Relaxed structures: amorphous B60Si30Zr10 oxide

A learned potential made each cell by melting and quenching, and DFT then relaxed it at 0 K.

A cell of the glass, with its volume free (B22O63Si11Zr4), relaxed in r2SCAN+rVV10:
100
Lattice="10.9615 0 0 0 10.9615 0 0 0 10.9615" pbc="T T T"
O 2.465 0.234 0.031
O 5.204 8.367 0.143
O 2.346 8.577 0.109
B 7.222 2.934 0.152
O 9.181 5.528 0.163
O 8.548 8.388 0.251
O 8.282 2.504 0.913
O 6.7 0.084 1.041
O 0.396 0.967 1.225
B 5.747 7.741 1.189
B 9.553 8.087 1.159
O 10.647 8.876 1.246
Si 2.037 1.143 1.275
O 5.638 6.383 1.318
O 2.493 2.683 1.39
B 9.168 5.705 1.529
O 4.025 4.738 1.783
O 4.327 10.282 1.884
O 9.411 6.967 1.974
Si 5.937 10.089 2.107
B 4.952 5.643 2.221
O 6.338 8.53 2.194
B 10.668 1.04 2.427
Si 8.689 3.023 2.408
O 9.028 4.626 2.374
Si 3.3 3.505 2.552
O 2.436 0.445 2.69
O 10.002 2.156 2.788
B 3.383 10.466 2.921
O 4.428 2.546 3.218
O 10.791 10.951 3.296
O 7.469 2.638 3.388
O 8.537 10.368 3.475
O 6.225 10.834 3.543
O 5.174 5.762 3.577
O 2.263 4.036 3.68
O 3.411 9.77 4.065
B 9.789 10.471 4.054
B 7.448 10.787 4.155
O 7.455 5.807 4.293
B 6.186 5.288 4.362
O 1.209 7.792 4.404
Zr 5.848 2.345 4.534
O 9.383 3.912 5.032
B 1.949 4.166 5.006
O 9.905 6.507 5.076
O 5.901 4.215 5.177
Si 8.735 5.42 5.214
O 7.479 0.339 5.428
O 1.269 5.272 5.438
Si 0.519 6.699 5.36
O 9.941 10.148 5.369
Zr 2.242 9.092 5.514
O 5.114 1.087 5.935
O 2.283 3.172 5.897
O 9.893 1.476 6.047
O 5.844 9.359 6.087
B 9.77 0.138 6.335
Si 9.384 2.964 6.371
Si 6.171 10.93 6.412
O 1.428 10.654 6.478
O 3.575 8.153 6.608
O 8.164 5.375 6.75
O 0.755 7.467 6.814
O 7.82 3.022 6.921
Si 5.097 8.324 7.108
B 7.371 4.324 7.193
O 5.835 6.87 7.18
B 2.298 3.082 7.28
O 10.397 3.665 7.445
O 9.439 10.663 7.596
B 5.461 5.713 7.844
O 6.611 0.072 7.933
Si 1.764 0.295 7.939
O 2.15 1.861 7.891
O 6.23 4.579 7.879
O 2.491 4.18 8.057
B 10.007 4.604 8.383
B 2.955 5.403 8.441
Si 0.682 7.011 8.404
O 4.276 5.702 8.497
O 10.555 5.823 8.498
O 5.179 9.12 8.549
O 2.751 10.227 8.661
O 2.109 6.399 8.835
B 10.051 10.7 8.778
O 0.392 0.187 8.95
B 6.25 10.122 8.95
O 8.956 4.222 9.179
O 0.286 8.291 9.273
O 7.324 9.421 9.528
O 9.531 10.216 9.975
O 5.477 10.952 10
B 8.433 9.338 10.234
B 8.45 4.704 10.35
Zr 3.828 9.582 10.3
O 6.245 2.073 10.718
O 7.204 4.232 10.708
Zr 0.762 9.625 10.726
B 6.165 0.738 10.924

A cell of the glass, with its volume free (B22O63Si11Zr4), relaxed in r2SCAN+rVV10:
100
Lattice="11.3203 0 0 0 11.3203 0 0 0 11.3203" pbc="T T T"
Zr 10.556 4.497 0.188
O 1.012 5.61 0.245
B 3.016 9.674 0.3
Si 8.81 7.438 0.352
B 10.696 11.222 0.442
O 7.243 7.004 0.498
O 3.919 10.565 0.703
B 5.134 4.863 1.032
O 9.55 0.244 1.131
Si 6.261 2.327 1.123
O 2.485 8.653 1.087
O 0.592 11.197 1.091
O 5.341 0.994 1.262
B 4.176 0.37 1.421
O 5.3 3.596 1.517
O 4.284 5.753 1.639
O 9.362 7.845 1.841
O 7.484 2.161 2.147
O 10.344 4.463 2.17
O 0.418 7.834 2.174
O 3.192 0.798 2.297
B 10.432 8.088 2.615
Si 1.887 8.426 2.641
Zr 8.931 0.99 2.812
O 10.916 1.953 2.797
Zr 0.98 0.317 2.999
O 2.299 4.749 3.079
Si 3.54 5.831 3.065
O 2.865 7.304 3.261
Si 10.63 3.454 3.357
O 1.785 9.794 3.433
B 3.317 1.495 3.543
O 7.757 10.903 3.645
O 10.511 10.962 3.812
O 10.263 8.58 3.883
O 4.516 1.892 3.966
O 2.119 1.607 4.128
O 4.63 5.499 4.219
O 9.279 3.067 4.264
B 1.608 4.631 4.253
O 0.435 3.979 4.377
B 6.68 11.286 4.358
B 5.715 2.239 4.517
B 10.179 9.799 4.487
O 5.644 10.439 4.634
O 5.956 3.573 4.711
O 6.653 1.297 4.797
B 4.884 4.387 4.975
B 8.904 3.823 5.369
O 9.377 5.118 5.435
O 2.147 5.214 5.376
B 4.849 10.168 5.71
O 9.842 9.912 5.795
O 3.703 10.903 5.912
O 4.085 4.007 6.03
B 2.842 4.482 6.307
O 8.198 3.263 6.382
O 5.171 9.145 6.546
O 9.393 7.465 6.675
Si 9.752 5.922 6.812
B 6.382 8.551 6.79
O 7.516 9.307 6.811
Si 9.115 9.027 6.933
O 6.407 7.21 7.038
B 2.92 10.992 7.022
O 0.018 5.807 7.105
O 2.051 0.727 7.161
O 2.234 4.214 7.494
Si 7.84 3.986 7.804
O 6.384 4.708 7.78
O 8.934 5.187 8.002
Si 1.062 5.143 8.117
O 3.01 10.069 8.053
O 4.25 6.168 8.195
Si 5.884 6.193 8.175
O 9.7 9.523 8.339
B 1.599 1.08 8.417
O 0.757 2.115 8.561
O 1.915 6.352 8.848
O 7.902 2.879 8.943
B 3.331 6.501 9.135
O 0.238 4.297 9.23
B 2.576 10.451 9.291
O 2.046 0.365 9.516
B 0.409 2.925 9.615
O 6.527 6.729 9.563
Si 10.157 9.339 9.879
O 0.092 8.327 10.01
B 7.855 2.958 10.33
O 3.515 7.001 10.35
O 2.645 9.547 10.318
O 10.586 10.786 10.461
O 8.908 8.759 10.737
O 6.742 2.385 10.908
O 0.161 2.686 10.888
B 6.497 6.352 10.879
Zr 1.525 7.274 10.888
O 8.821 3.562 11.024
O 9.655 6.233 11.062
O 5.775 5.241 11.212

A cell of the glass, with its volume free (B22O61Si11Zr3), relaxed in r2SCAN+rVV10:
97
Lattice="10.6937 0 0 0 10.6937 0 0 0 10.6937" pbc="T T T"
Si 7.049 4.198 0.019
Si 0.204 0.447 0.217
O 8.123 9.198 0.287
B 8.237 10.57 0.314
O 0.976 4.076 0.585
B 9.121 8.318 0.639
O 2.77 8.411 0.594
O 5.676 3.573 0.701
O 9.372 0.478 0.762
O 3.875 0.61 0.754
O 1.748 6.289 0.808
O 8.214 3.943 1.131
O 5.353 7.684 1.057
B 0.898 5.269 1.236
B 1.918 7.56 1.283
O 1.17 0.524 1.521
Zr 4.354 9.651 1.686
O 9.715 8.444 1.845
Si 5.421 4.062 2.237
B 5.237 6.917 2.169
O 0.05 5.422 2.285
O 5.656 5.665 2.338
O 1.307 8.062 2.386
B 0.16 8.787 2.505
O 6.109 10.174 2.483
Si 8.189 3.784 2.749
B 0.683 0.432 2.799
O 3.928 3.814 2.796
O 6.63 3.449 3.16
B 9.83 5.862 3.197
O 4.546 7.612 3.171
O 0.152 9.943 3.247
O 9.192 2.685 3.31
O 3.255 10.047 3.343
O 8.651 5.204 3.383
O 0.561 1.577 3.54
B 6.614 10.51 3.687
O 7.938 0.065 3.894
B 9.993 1.851 4.015
O 10.102 6.932 4.011
B 3.552 3.863 4.124
O 2.842 4.911 4.623
B 4.712 7.604 4.554
O 5.764 10.528 4.781
O 3.988 2.841 4.913
Si 3.081 9.723 4.912
O 8.015 7.426 4.964
B 9.364 7.511 5.016
B 8.559 0.302 5.113
O 9.555 1.221 5.149
O 5.775 6.938 5.099
O 3.885 8.339 5.31
O 1.585 9.493 5.468
B 5.009 0.593 5.618
O 1.519 6.87 5.576
B 6.853 7.658 5.602
O 3.733 0.196 5.865
B 4.907 2.883 5.926
Si 2.099 5.442 5.974
O 10.012 8.173 6.011
O 5.535 1.721 6.222
Si 0.932 8.224 6.229
O 8.25 10.327 6.243
O 0.908 4.413 6.357
O 5.124 4.065 6.558
O 6.639 8.558 6.603
B 7.248 9.752 6.945
O 7.303 4.859 7.075
B 5.952 4.918 7.177
O 3.076 5.705 7.243
O 9.652 3.645 7.464
B 0.297 3.974 7.507
O 1.27 8.278 7.796
O 5.361 5.943 7.946
B 4 6.362 7.954
O 6.776 10.421 8.019
Si 8.433 4.434 8.17
O 1.035 3.906 8.644
O 9.155 5.745 8.793
O 3.86 7.416 8.817
O 7.687 7.633 8.887
O 2.835 0.143 9.064
O 5.099 1.365 9.244
O 7.62 3.591 9.311
Zr 2.213 9.029 9.336
Si 6.117 0.116 9.424
B 8.725 6.904 9.383
Zr 5.897 7.442 9.707
Si 3.651 1.241 9.97
O 0.428 1.778 10.025
O 2.887 2.668 10.029
Si 1.326 3.122 10.023
O 5.363 9.479 10.02
O 0.509 9.753 10.136
O 6.684 5.747 10.436
O 7.249 0.631 10.468
O 9.42 7.258 10.527

A cell of the glass, with its volume free (B22O63Si11Zr4), relaxed in r2SCAN+rVV10:
100
Lattice="11.3564 0 0 0 11.3564 0 0 0 11.3564" pbc="T T T"
O 8.664 7.505 0.136
B 6.315 0.383 0.214
B 10.059 0.992 0.166
O 9.589 2.325 0.206
B 7.957 6.336 0.286
O 2.71 8.703 0.361
O 7.277 3.525 0.715
Si 1.935 0.815 0.97
O 9.752 0.364 1.337
O 3.482 1.167 1.303
O 8.433 5.543 1.32
O 6.058 0.54 1.548
O 0.853 1.836 1.528
O 1.641 10.696 1.644
B 7.623 4.379 1.83
Si 2.714 9.467 1.759
Zr 9.602 7.626 1.935
O 0.026 6.861 1.996
O 4.161 10.117 2.115
Si 4.583 0.326 2.184
O 0.014 4.313 2.341
O 10.015 9.548 2.274
B 10.235 10.841 2.304
Zr 10.57 2.574 2.407
O 6.479 4.905 2.509
O 8.519 3.56 2.761
O 2.391 8.425 2.934
Si 0.517 5.691 3.013
B 5.455 4.23 3.058
O 2.092 5.644 3.236
O 10.826 0.263 3.306
O 5.557 2.886 3.331
O 4.241 4.799 3.323
B 3.406 5.827 3.53
O 4.524 0.811 3.723
O 8.919 7.103 3.696
B 4.74 2.115 4.12
O 3.828 6.985 4.141
B 3.148 8.159 4.052
O 10.195 2.709 4.343
B 0.432 11.341 4.259
Si 8.738 3.422 4.401
O 11.145 5.904 4.471
O 0.71 10.07 4.623
O 1.061 1.068 4.83
Si 9.602 6.235 4.872
O 7.757 2.372 5.146
O 8.764 4.862 5.119
O 3.178 9.062 5.075
O 4.137 2.567 5.24
Si 1.856 9.701 5.749
O 8.251 0.207 5.955
B 1.76 0.968 6.019
B 8.183 1.551 6.167
O 9.561 7.103 6.253
O 5.299 5.144 6.488
O 6.923 6.891 6.544
O 8.034 9.291 6.48
O 2.235 11.128 6.457
Zr 3.863 3.808 6.741
O 1.21 8.607 6.708
B 8.637 10.499 6.733
O 1.846 2.122 6.796
Si 8.231 7.742 6.943
O 2.248 4.889 7.169
B 6.004 6.078 7.17
O 8.52 2.14 7.369
O 9.629 10.623 7.671
B 1.106 4.742 7.908
B 1.128 2.261 7.984
O 0.271 5.778 8.18
O 6.484 1.564 8.341
O 4.449 2.787 8.297
Zr 0.606 7.73 8.33
B 7.663 2.254 8.418
O 0.801 3.486 8.451
O 5.783 6.201 8.521
O 8.55 7.704 8.539
O 0.709 1.136 8.628
B 5.133 1.639 8.552
B 9.774 9.895 8.846
O 4.454 0.517 8.926
O 10.906 9.221 9.129
O 2.221 7.727 9.374
B 7.975 8.622 9.441
O 8.021 2.999 9.514
O 3.945 9.687 9.57
O 8.64 9.789 9.656
O 6.682 8.428 9.81
B 4.669 10.826 9.768
B 0.641 0.809 9.94
Si 5.974 6.962 9.923
Si 3.376 8.355 10.297
O 10.761 0.492 10.497
O 4.523 7.247 10.551
O 1.768 0.747 10.7
O 5.501 10.918 10.85
O 6.854 6.025 10.909
O 7.375 1.044 11.024
Si 7.99 2.549 11.067

A cell of the glass, with its volume free (B22O63Si11Zr4), relaxed in r2SCAN+rVV10:
100
Lattice="11.3119 0 0 0 11.3119 0 0 0 11.3119" pbc="T T T"
O 0.311 6.799 0.037
Si 6.901 7.761 0.056
Si 1.714 6.134 0.422
O 5.716 11.291 0.366
O 2.921 7.29 0.566
O 7.006 9.302 0.59
O 2.705 9.657 0.594
O 7.733 1.126 0.728
B 3.156 2.191 0.854
B 5.887 10.039 0.852
Si 9.066 1.979 1.026
O 5.996 6.868 1.055
O 4.342 2.741 1.301
O 4.854 9.379 1.528
O 2.002 2.297 1.571
O 8.682 3.405 1.677
B 4.838 3.89 1.821
O 1.631 5.34 1.806
B 3.451 9.903 1.788
O 9.937 1.078 2.046
O 6.154 3.993 2.069
O 4.031 5.007 2.078
Zr 4.492 7.167 2.258
O 3.327 11.222 2.288
Si 7.609 3.953 2.758
B 2.619 5.053 2.785
O 3.101 8.884 2.899
O 8.05 5.506 3.027
B 10.801 1.133 3.085
Si 1.77 2.518 3.166
O 0.179 2.296 3.391
B 3.129 0.219 3.587
O 2.338 3.952 3.616
O 2.919 6.292 3.572
O 11.053 0.009 3.824
O 5.485 7.387 3.93
O 2.578 1.371 4.006
O 7.614 3.073 4.093
O 6.307 9.917 4.065
O 10.278 6.397 4.242
B 3.163 9.222 4.232
Si 8.649 6.292 4.282
O 8.021 7.771 4.422
Si 6.557 8.424 4.566
O 3.462 10.545 4.574
B 10.785 10.715 5.013
O 5.256 1.491 5.112
Si 2.765 6.675 5.145
O 3.004 8.296 5.206
O 9.462 10.581 5.409
O 8.335 5.399 5.631
O 1.295 6.295 5.626
Si 11.023 6.357 5.687
O 0.538 10.269 5.733
Zr 5.57 10.992 5.666
Zr 6.624 2.709 5.839
O 5.525 4.327 5.894
B 8.808 0.257 6.08
O 7.463 0.435 6.072
O 3.78 5.916 6.099
O 6.147 8.687 6.182
B 9.236 4.6 6.267
B 5.091 5.526 6.274
O 10.525 4.996 6.475
O 10.568 7.69 6.452
O 8.818 3.332 6.617
O 9.624 1.114 6.793
O 5.949 6.44 6.846
B 0.935 9.935 7.008
B 5.635 7.745 7.063
B 9.538 2.35 7.32
O 2.22 10.155 7.341
O 4.458 10.946 7.319
B 10.71 8.166 7.731
B 3.165 11.064 7.72
O 6.655 2.363 7.855
O 0.118 9.304 7.928
O 4.798 8.163 8.035
O 10.197 2.635 8.448
O 2.728 0.783 8.51
O 10.178 7.46 8.76
B 5.933 2.167 8.968
O 4.621 2.603 9.011
O 2.046 3.188 9.198
Si 3.175 2.028 9.411
B 4.897 8.159 9.386
Si 10.082 3.412 9.846
B 1.52 4.191 9.921
O 9.032 4.629 9.887
O 6.095 7.825 9.944
O 0.14 4.325 10.049
O 6.509 1.586 10.081
O 3.788 8.578 10.073
Zr 9.938 6.378 10.35
O 2.277 5.136 10.555
O 3.114 1.589 10.958
O 9.924 2.304 11
B 6.643 0.918 11.244
O 8.391 7.206 11.193
B 3.104 8.564 11.231

A cell of the glass, with its volume free (B22O61Si11Zr3), relaxed in r2SCAN+rVV10:
97
Lattice="11.2612 0 0 0 11.2612 0 0 0 11.2612" pbc="T T T"
O 5.144 5.594 0.022
B 9.347 9.859 0.082
O 1.023 4.841 0.277
O 1.259 8.715 0.276
B 9.04 5.496 0.396
O 1.422 11.086 0.474
B 5.942 1.433 0.591
B 1.923 9.834 0.74
O 0.354 2.587 0.762
O 10.092 6.299 0.846
O 6.714 2.451 0.983
O 8.034 5.17 1.221
O 3.103 9.654 1.378
O 9.218 9.934 1.429
O 4.976 0.906 1.469
Si 0.063 5.464 1.459
Si 4.887 6.205 1.537
O 5.536 7.673 1.487
B 10.696 2.889 1.752
O 3.304 6.404 1.828
Zr 5.03 9.539 1.842
O 6.892 10.319 1.849
O 9.83 1.91 2.1
B 8.181 10.579 2.103
O 10.641 4.163 2.219
Zr 7.006 3.907 2.299
O 1.032 6.279 2.442
B 2.326 5.784 2.506
O 5.52 5.147 2.579
B 4.934 1.111 2.834
O 8.526 0.224 3.085
B 9.566 1.095 3.175
O 2.564 4.614 3.185
O 5.293 2.298 3.438
O 4.49 0.03 3.528
O 4.943 9.043 3.823
O 8.065 3.475 3.95
O 10.319 1.158 4.295
B 4.714 10.196 4.434
O 1.117 2.823 4.49
Si 2.221 3.998 4.636
Si 5.039 2.728 5.055
Si 0.241 1.682 5.237
O 3.583 3.357 5.218
B 7.587 3.49 5.22
O 6.226 3.739 5.403
O 11.177 7.16 5.389
O 11.179 9.8 5.506
O 1.263 0.479 5.604
O 1.708 5.173 5.612
O 8.897 8.508 5.836
O 4.613 10.394 5.77
O 5.208 1.416 5.958
B 1.032 10.435 5.958
O 10.421 4.762 6.081
Si 10.491 8.453 6.082
Si 0.359 5.829 6.205
O 8.332 3.239 6.329
B 4.51 0.339 6.416
O 10.832 2.239 6.605
B 7.963 8.901 6.762
O 1.925 9.804 6.784
Si 9.829 3.484 6.873
O 7.718 10.233 6.936
O 3.726 0.437 7.513
O 7.329 7.969 7.533
O 10.726 8.36 7.705
O 0.583 6.247 7.762
Si 2.634 10.599 8.02
B 7.396 10.931 8.071
O 8.645 5.833 8.363
B 0.16 7.39 8.402
O 8.311 0.578 8.537
O 9.789 3.762 8.474
O 5.901 5.945 8.628
Si 7.343 6.762 8.579
O 6.21 10.68 8.714
O 1.492 0.117 8.815
O 3.352 9.527 8.98
B 9.209 4.815 9.115
B 8.983 0.338 9.707
O 0.456 7.53 9.713
B 4.281 9.067 9.834
O 10.104 1.01 10.037
O 4.432 7.744 10
B 5.808 10.966 9.997
Si 5.577 6.611 10.112
O 7.118 7.274 10.15
O 1.683 2.903 10.195
Zr 0.774 1.063 10.361
O 9.194 4.845 10.462
O 8.501 10.595 10.526
O 6.069 0.886 10.603
O 5.053 9.968 10.618
B 0.231 8.478 10.682
O 10.292 9.122 10.704
B 1.088 3.53 11.208
